Relaxed structures from a DFT study of Cu(cyclo[CCHCHCHCH])(P(CH3)3) adsorbed on Cu(111)

They can include metastable forms and reference structures, such as a clean host or a free molecule. Learned potentials proposed many of the starting structures, and made any amorphous part.

A slab (C8Cu101H13P), relaxed in rev-vdW-DF2 with the first 50 atoms held:
123
Lattice="12.7551 0 0 -6.3776 11.0463 0 0 0 25" pbc="T T F"
Cu 1.275 0.736 6
Cu 3.826 0.736 6
Cu 6.378 0.736 6
Cu 8.929 0.736 6
Cu 11.48 0.736 6
Cu 0 2.946 6
Cu 2.551 2.946 6
Cu 5.102 2.946 6
Cu 7.653 2.946 6
Cu 10.204 2.946 6
Cu -1.276 5.155 6
Cu 1.275 5.155 6
Cu 3.826 5.155 6
Cu 6.378 5.155 6
Cu 8.929 5.155 6
Cu -2.551 7.364 6
Cu 0 7.364 6
Cu 2.551 7.364 6
Cu 5.102 7.364 6
Cu 7.653 7.364 6
Cu -3.827 9.573 6
Cu -1.276 9.573 6
Cu 1.275 9.573 6
Cu 3.826 9.573 6
Cu 6.378 9.573 6
Cu 0 0 8.083
Cu 2.551 0 8.083
Cu 5.102 0 8.083
Cu 7.653 0 8.083
Cu 10.204 0 8.083
Cu -1.276 2.209 8.083
Cu 1.276 2.209 8.083
Cu 3.826 2.209 8.083
Cu 6.378 2.209 8.083
Cu 8.929 2.209 8.083
Cu -2.551 4.418 8.083
Cu 0 4.418 8.083
Cu 2.551 4.418 8.083
Cu 5.102 4.418 8.083
Cu 7.653 4.418 8.083
Cu -3.827 6.628 8.083
Cu -1.276 6.628 8.083
Cu 1.275 6.628 8.083
Cu 3.826 6.628 8.083
Cu 6.378 6.628 8.083
Cu -5.102 8.837 8.083
Cu -2.551 8.837 8.083
Cu 0 8.837 8.083
Cu 2.551 8.837 8.083
Cu 5.102 8.837 8.083
Cu 5.092 1.474 10.15
Cu 10.2 1.48 10.147
Cu 3.816 3.685 10.145
Cu 2.546 5.897 10.137
Cu 5.105 5.892 10.149
Cu -1.278 8.108 10.137
Cu 1.283 8.107 10.134
Cu 3.83 8.099 10.144
Cu -0.002 10.315 10.147
Cu 2.553 10.306 10.136
Cu 5.101 10.306 10.139
Cu -0.009 1.496 10.169
Cu 2.543 1.476 10.15
Cu 7.647 1.48 10.15
Cu -1.287 3.701 10.206
Cu 1.251 3.682 10.171
Cu 6.372 3.691 10.151
Cu 8.929 3.677 10.158
Cu -2.554 5.882 10.177
Cu -0.015 5.894 10.16
Cu 7.666 5.878 10.177
Cu -3.838 8.097 10.15
Cu 6.377 8.097 10.15
Cu -5.11 10.314 10.15
Cu -2.56 10.314 10.151
Cu 1.268 0.738 12.218
Cu 3.808 0.745 12.218
Cu 6.354 0.739 12.219
Cu 8.89 0.701 12.181
Cu 11.478 0.692 12.186
Cu 2.538 2.949 12.215
Cu 5.071 2.948 12.206
Cu 7.584 2.935 12.216
Cu 10.172 2.864 12.216
Cu 1.303 5.18 12.195
Cu 3.809 5.165 12.2
Cu 6.336 5.161 12.245
Cu -2.56 7.43 12.176
Cu 0.027 7.437 12.179
Cu 2.554 7.38 12.209
Cu 5.094 7.37 12.211
Cu 7.639 7.361 12.231
Cu -3.844 9.587 12.219
Cu -1.284 9.602 12.214
Cu 1.271 9.587 12.213
Cu 3.819 9.568 12.211
Cu 6.372 9.564 12.219
Cu -0.015 2.947 12.304
Cu 8.929 5.134 12.256
Cu -1.221 5.266 12.277
C 9.639 4.447 14.184
C 10.268 3.143 14.32
Cu 7.715 4.686 14.344
C -2.026 5.402 14.311
H 9.729 2.22 14.546
C -1.076 3.308 14.529
C -0.797 4.704 14.523
H -2.166 6.471 14.483
H 4.245 3.444 14.8
H 0.155 5.158 14.797
H 4.416 6.342 14.833
H -0.39 2.528 14.864
C 4.807 3.42 15.747
H 5.326 2.453 15.807
P 6.025 4.782 15.761
C 4.986 6.287 15.774
H 5.625 7.179 15.833
H 4.106 3.517 16.591
H 4.29 6.27 16.627
C 6.667 4.725 17.482
H 7.231 3.794 17.63
H 7.351 5.569 17.645
H 5.845 4.775 18.213

A slab (C8Cu101H13P), relaxed in rev-vdW-DF2 with the first 50 atoms held:
123
Lattice="12.7551 0 0 -6.3776 11.0463 0 0 0 25" pbc="T T F"
Cu 1.275 0.736 6
Cu 3.826 0.736 6
Cu 6.378 0.736 6
Cu 8.929 0.736 6
Cu 11.48 0.736 6
Cu 0 2.946 6
Cu 2.551 2.946 6
Cu 5.102 2.946 6
Cu 7.653 2.946 6
Cu 10.204 2.946 6
Cu -1.276 5.155 6
Cu 1.275 5.155 6
Cu 3.826 5.155 6
Cu 6.378 5.155 6
Cu 8.929 5.155 6
Cu -2.551 7.364 6
Cu 0 7.364 6
Cu 2.551 7.364 6
Cu 5.102 7.364 6
Cu 7.653 7.364 6
Cu -3.827 9.573 6
Cu -1.276 9.573 6
Cu 1.275 9.573 6
Cu 3.826 9.573 6
Cu 6.378 9.573 6
Cu 0 0 8.083
Cu 2.551 0 8.083
Cu 5.102 0 8.083
Cu 7.653 0 8.083
Cu 10.204 0 8.083
Cu -1.276 2.209 8.083
Cu 1.276 2.209 8.083
Cu 3.826 2.209 8.083
Cu 6.378 2.209 8.083
Cu 8.929 2.209 8.083
Cu -2.551 4.418 8.083
Cu 0 4.418 8.083
Cu 2.551 4.418 8.083
Cu 5.102 4.418 8.083
Cu 7.653 4.418 8.083
Cu -3.827 6.628 8.083
Cu -1.276 6.628 8.083
Cu 1.275 6.628 8.083
Cu 3.826 6.628 8.083
Cu 6.378 6.628 8.083
Cu -5.102 8.837 8.083
Cu -2.551 8.837 8.083
Cu 0 8.837 8.083
Cu 2.551 8.837 8.083
Cu 5.102 8.837 8.083
Cu 7.649 1.476 10.149
Cu 6.367 3.684 10.148
Cu 8.92 3.689 10.142
Cu -2.563 5.895 10.14
Cu -0.007 5.896 10.143
Cu 2.553 5.89 10.148
Cu 5.095 5.89 10.141
Cu 7.644 5.892 10.146
Cu -3.834 8.098 10.139
Cu -1.281 8.104 10.15
Cu 3.821 8.107 10.143
Cu 6.375 8.1 10.137
Cu -2.557 10.313 10.143
Cu 0.014 1.484 10.216
Cu 2.533 1.476 10.175
Cu 5.093 1.486 10.154
Cu 10.209 1.477 10.155
Cu -1.266 3.678 10.169
Cu 1.263 3.674 10.174
Cu 3.811 3.681 10.16
Cu 1.272 8.108 10.151
Cu -5.106 10.328 10.166
Cu -0.002 10.315 10.152
Cu 2.548 10.315 10.151
Cu 5.101 10.32 10.152
Cu 3.867 0.714 12.185
Cu 6.382 0.743 12.223
Cu 8.916 0.741 12.22
Cu 11.451 0.73 12.227
Cu 2.56 2.97 12.226
Cu 5.113 2.958 12.244
Cu 7.642 2.952 12.21
Cu 10.159 2.962 12.198
Cu -1.311 5.202 12.194
Cu 1.269 5.222 12.179
Cu 3.833 5.194 12.228
Cu 6.368 5.163 12.202
Cu 8.909 5.164 12.216
Cu -2.562 7.367 12.217
Cu -0.008 7.387 12.218
Cu 2.548 7.387 12.217
Cu 5.094 7.375 12.197
Cu 7.641 7.359 12.211
Cu -3.811 9.53 12.19
Cu 6.359 9.542 12.19
Cu -1.27 9.571 12.218
Cu 1.272 9.584 12.22
Cu 3.814 9.576 12.214
Cu 1.293 0.66 12.304
Cu -0.06 3.007 12.298
C 1.998 2.644 14.195
C 1.884 1.202 14.345
Cu 3.636 3.69 14.328
C 0.642 3.146 14.363
H 2.732 0.533 14.507
H 0.395 4.194 14.545
C 0.522 0.852 14.585
C -0.244 2.056 14.601
H 5.803 6.702 14.792
H 11.465 2.133 14.896
H 7.262 4.195 14.867
H -6.224 10.915 14.875
C 5.291 6.422 15.726
H 4.317 6.93 15.743
C 6.748 3.948 15.809
P 5.045 4.61 15.758
H 6.718 2.853 15.901
H 5.896 6.745 16.587
H 7.307 4.377 16.655
C 4.445 4.321 17.47
H 4.349 3.241 17.646
H 3.453 4.777 17.59
H 5.137 4.752 18.21

A slab (C8Cu101H13P), relaxed in rev-vdW-DF2 with the first 50 atoms held:
123
Lattice="12.7551 0 0 -6.3776 11.0463 0 0 0 25" pbc="T T F"
Cu 1.275 0.736 6
Cu 3.826 0.736 6
Cu 6.378 0.736 6
Cu 8.929 0.736 6
Cu 11.48 0.736 6
Cu 0 2.946 6
Cu 2.551 2.946 6
Cu 5.102 2.946 6
Cu 7.653 2.946 6
Cu 10.204 2.946 6
Cu -1.276 5.155 6
Cu 1.275 5.155 6
Cu 3.826 5.155 6
Cu 6.378 5.155 6
Cu 8.929 5.155 6
Cu -2.551 7.364 6
Cu 0 7.364 6
Cu 2.551 7.364 6
Cu 5.102 7.364 6
Cu 7.653 7.364 6
Cu -3.827 9.573 6
Cu -1.276 9.573 6
Cu 1.275 9.573 6
Cu 3.826 9.573 6
Cu 6.378 9.573 6
Cu 0 0 8.083
Cu 2.551 0 8.083
Cu 5.102 0 8.083
Cu 7.653 0 8.083
Cu 10.204 0 8.083
Cu -1.276 2.209 8.083
Cu 1.276 2.209 8.083
Cu 3.826 2.209 8.083
Cu 6.378 2.209 8.083
Cu 8.929 2.209 8.083
Cu -2.551 4.418 8.083
Cu 0 4.418 8.083
Cu 2.551 4.418 8.083
Cu 5.102 4.418 8.083
Cu 7.653 4.418 8.083
Cu -3.827 6.628 8.083
Cu -1.276 6.628 8.083
Cu 1.275 6.628 8.083
Cu 3.826 6.628 8.083
Cu 6.378 6.628 8.083
Cu -5.102 8.837 8.083
Cu -2.551 8.837 8.083
Cu 0 8.837 8.083
Cu 2.551 8.837 8.083
Cu 5.102 8.837 8.083
Cu -0.012 1.477 10.14
Cu 2.544 1.477 10.143
Cu 5.104 1.472 10.148
Cu 7.645 1.472 10.141
Cu 10.195 1.474 10.146
Cu -1.284 3.68 10.139
Cu 1.27 3.685 10.15
Cu 6.373 3.688 10.143
Cu 8.925 3.681 10.137
Cu -0.006 5.894 10.143
Cu 3.823 8.104 10.149
Cu 2.54 10.312 10.149
Cu 5.093 10.316 10.142
Cu 3.824 3.69 10.151
Cu -2.556 5.909 10.166
Cu 2.55 5.896 10.152
Cu 5.099 5.897 10.151
Cu 7.653 5.902 10.153
Cu -3.814 8.112 10.216
Cu -1.293 8.104 10.173
Cu 1.267 8.113 10.154
Cu 6.383 8.105 10.156
Cu -5.093 10.307 10.168
Cu -2.564 10.302 10.173
Cu -0.016 10.308 10.161
Cu 8.918 0.745 12.202
Cu 11.46 0.746 12.213
Cu 1.24 0.785 12.193
Cu 3.821 0.804 12.179
Cu 6.384 0.773 12.23
Cu -0.011 2.949 12.217
Cu 10.192 2.941 12.214
Cu 2.543 2.969 12.218
Cu 5.1 2.969 12.216
Cu 7.645 2.956 12.2
Cu -1.26 5.112 12.191
Cu 8.911 5.124 12.191
Cu 1.281 5.152 12.218
Cu 3.823 5.165 12.22
Cu 6.365 5.158 12.215
Cu 0.042 7.341 12.183
Cu 2.555 7.371 12.224
Cu 5.09 7.369 12.22
Cu 7.626 7.358 12.23
Cu -1.27 9.593 12.225
Cu 1.284 9.585 12.246
Cu 3.815 9.579 12.209
Cu 6.332 9.59 12.197
Cu -2.532 7.289 12.301
Cu -3.887 9.639 12.295
C -1.852 9.266 14.19
C -1.976 7.826 14.347
Cu -0.213 10.315 14.328
C -3.203 9.779 14.361
H -1.132 7.152 14.512
H -3.442 10.83 14.54
C -3.339 7.488 14.596
C -4.096 8.697 14.609
H 9.758 0.193 14.803
H 7.954 2.461 14.864
H -3.714 6.507 14.887
H 7.613 8.784 14.903
C 2.93 10.871 15.738
P 7.53 0.249 15.76
C 7.528 2.077 15.804
H 3.053 9.779 15.764
H 6.496 2.447 15.884
H 9.824 0.28 16.597
H 8.122 2.445 16.655
C 0.657 10.85 17.473
H 5.993 0.109 17.642
H 0.719 9.761 17.598
H 7.685 0.294 18.213

A slab (C8Cu101H13P), relaxed in rev-vdW-DF2 with the first 50 atoms held:
123
Lattice="12.7551 0 0 -6.3776 11.0463 0 0 0 25" pbc="T T F"
Cu 1.275 0.736 6
Cu 3.826 0.736 6
Cu 6.378 0.736 6
Cu 8.929 0.736 6
Cu 11.48 0.736 6
Cu 0 2.946 6
Cu 2.551 2.946 6
Cu 5.102 2.946 6
Cu 7.653 2.946 6
Cu 10.204 2.946 6
Cu -1.276 5.155 6
Cu 1.275 5.155 6
Cu 3.826 5.155 6
Cu 6.378 5.155 6
Cu 8.929 5.155 6
Cu -2.551 7.364 6
Cu 0 7.364 6
Cu 2.551 7.364 6
Cu 5.102 7.364 6
Cu 7.653 7.364 6
Cu -3.827 9.573 6
Cu -1.276 9.573 6
Cu 1.275 9.573 6
Cu 3.826 9.573 6
Cu 6.378 9.573 6
Cu 0 0 8.083
Cu 2.551 0 8.083
Cu 5.102 0 8.083
Cu 7.653 0 8.083
Cu 10.204 0 8.083
Cu -1.276 2.209 8.083
Cu 1.276 2.209 8.083
Cu 3.826 2.209 8.083
Cu 6.378 2.209 8.083
Cu 8.929 2.209 8.083
Cu -2.551 4.418 8.083
Cu 0 4.418 8.083
Cu 2.551 4.418 8.083
Cu 5.102 4.418 8.083
Cu 7.653 4.418 8.083
Cu -3.827 6.628 8.083
Cu -1.276 6.628 8.083
Cu 1.275 6.628 8.083
Cu 3.826 6.628 8.083
Cu 6.378 6.628 8.083
Cu -5.102 8.837 8.083
Cu -2.551 8.837 8.083
Cu 0 8.837 8.083
Cu 2.551 8.837 8.083
Cu 5.102 8.837 8.083
Cu -0.005 1.479 10.136
Cu 2.553 1.474 10.149
Cu -1.269 3.689 10.134
Cu 1.279 3.681 10.144
Cu 8.926 3.69 10.137
Cu -2.553 5.897 10.147
Cu 0.002 5.887 10.136
Cu 2.55 5.888 10.139
Cu -3.837 8.101 10.15
Cu 1.272 8.108 10.147
Cu -5.113 10.313 10.144
Cu 5.115 1.46 10.177
Cu 7.65 1.463 10.178
Cu 10.189 1.476 10.16
Cu 3.825 3.679 10.15
Cu 6.366 3.679 10.15
Cu 5.094 5.896 10.15
Cu 7.644 5.895 10.151
Cu -1.282 8.108 10.15
Cu 3.817 8.124 10.169
Cu 6.369 8.104 10.15
Cu -2.556 10.319 10.151
Cu 0 10.305 10.158
Cu 2.539 10.329 10.206
Cu 5.078 10.309 10.171
Cu 1.258 0.746 12.199
Cu 3.785 0.743 12.245
Cu 11.507 0.762 12.195
Cu 5.088 2.943 12.23
Cu 0.002 2.962 12.209
Cu 2.543 2.952 12.211
Cu 7.644 3.012 12.177
Cu 10.231 3.019 12.178
Cu 1.268 5.15 12.211
Cu 3.821 5.146 12.219
Cu -1.28 5.169 12.213
Cu 6.36 5.169 12.219
Cu 8.92 5.184 12.214
Cu -0.038 7.329 12.182
Cu 2.549 7.32 12.186
Cu -2.574 7.366 12.218
Cu 5.094 7.366 12.218
Cu 7.634 7.372 12.218
Cu 1.243 9.492 12.216
Cu -3.858 9.576 12.206
Cu -1.345 9.562 12.216
Cu 6.365 9.577 12.215
Cu 6.376 0.716 12.257
Cu 8.983 0.849 12.278
Cu 3.811 9.576 12.305
C 7.086 0.025 14.185
Cu 5.16 0.248 14.343
C 8.169 0.988 14.31
C 1.347 9.772 14.32
C 9.404 0.299 14.521
H 8.022 2.056 14.482
H 0.816 8.845 14.546
C 2.757 9.947 14.526
H 10.353 0.76 14.794
H 1.771 1.753 14.816
H -4.613 9.897 14.811
H 3.45 9.173 14.861
P 3.467 0.297 15.758
C 2.347 1.741 15.755
H 2.934 2.67 15.8
H -3.482 8.98 15.834
C -4.053 9.916 15.76
H 1.656 1.697 16.61
H -4.761 9.986 16.601
C 4.109 0.297 17.48
H 4.743 1.181 17.633
H -1.652 10.448 17.64
H 3.285 0.309 18.21
